Relaxed crystal structures

Nb3B4As (P-6m2), relaxed in r2SCAN:
{"group": "P-6m2", "cell": {"a": 3.18, "c": 10.163}, "sites": [["Nb", "1a", 0, 0, 0], ["Nb", "2g", 0, 0, 0.3137], ["B", "2h", "1/3", "2/3", 0.1619], ["B", "2i", "2/3", "1/3", 0.1609], ["As", "1d", "1/3", "2/3", 0.5]]}

Nb3PdB6 (Amm2), relaxed in r2SCAN:
{"group": "Amm2", "cell": {"a": 3.098, "b": 3.322, "c": 19.225}, "sites": [["Nb", "2a", 0, 0, 0.7922], ["Nb", "2b", 0.5, 0, 0.9278], ["Nb", "2a", 0, 0, 0.0661], ["Pd", "2b", 0.5, 0, 0.1946], ["B", "2b", 0.5, 0, 0.5212], ["B", "2b", 0.5, 0, 0.3315], ["B", "2b", 0.5, 0, 0.615], ["B", "2a", 0, 0, 0.4746], ["B", "2a", 0, 0, 0.3794], ["B", "2a", 0, 0, 0.6641]]}

Nb5Pd2B12 (Immm), relaxed in r2SCAN:
{"group": "Immm", "cell": {"a": 3.102, "b": 3.333, "c": 34.787}, "sites": [["Nb", "2a", 0, 0, 0], ["Nb", "4j", 0.5, 0, 0.0772], ["Nb", "4i", 0, 0, 0.1538], ["Pd", "4j", 0.5, 0, 0.2265], ["B", "4i", 0, 0, 0.4743], ["B", "4i", 0, 0, 0.3712], ["B", "4i", 0, 0, 0.3193], ["B", "4j", 0.5, 0, 0.4484], ["B", "4j", 0.5, 0, 0.3969], ["B", "4j", 0.5, 0, 0.2936]]}

Nb3PdB6 (Pmmn), relaxed in r2SCAN:
{"group": "Pmmn", "origin": 1, "cell": {"a": 3.115, "b": 3.328, "c": 19.057}, "sites": [["Nb", "2a", 0, 0, 0.4519], ["Nb", "2b", 0, 0.5, 0.6853], ["Nb", "2a", 0, 0, 0.1752], ["Pd", "2b", 0, 0.5, 0.9572], ["B", "2a", 0, 0, 0.779], ["B", "2a", 0, 0, 0.5867], ["B", "2a", 0, 0, 0.8736], ["B", "2b", 0, 0.5, 0.2678], ["B", "2b", 0, 0.5, 0.3626], ["B", "2b", 0, 0.5, 0.0794]]}

Nb2PdB6 (P6/mmm), relaxed in r2SCAN:
{"group": "P6/mmm", "cell": {"a": 5.347, "c": 3.386}, "sites": [["Pd", "1a", 0, 0, 0], ["Nb", "2c", "1/3", "2/3", 0], ["B", "6k", 0.3341, 0, 0.5]]}

Nb2RuB6 (P6/mmm), relaxed in r2SCAN:
{"group": "P6/mmm", "cell": {"a": 5.297, "c": 3.333}, "sites": [["Ru", "1a", 0, 0, 0], ["Nb", "2c", "1/3", "2/3", 0], ["B", "6k", 0.3308, 0, 0.5]]}
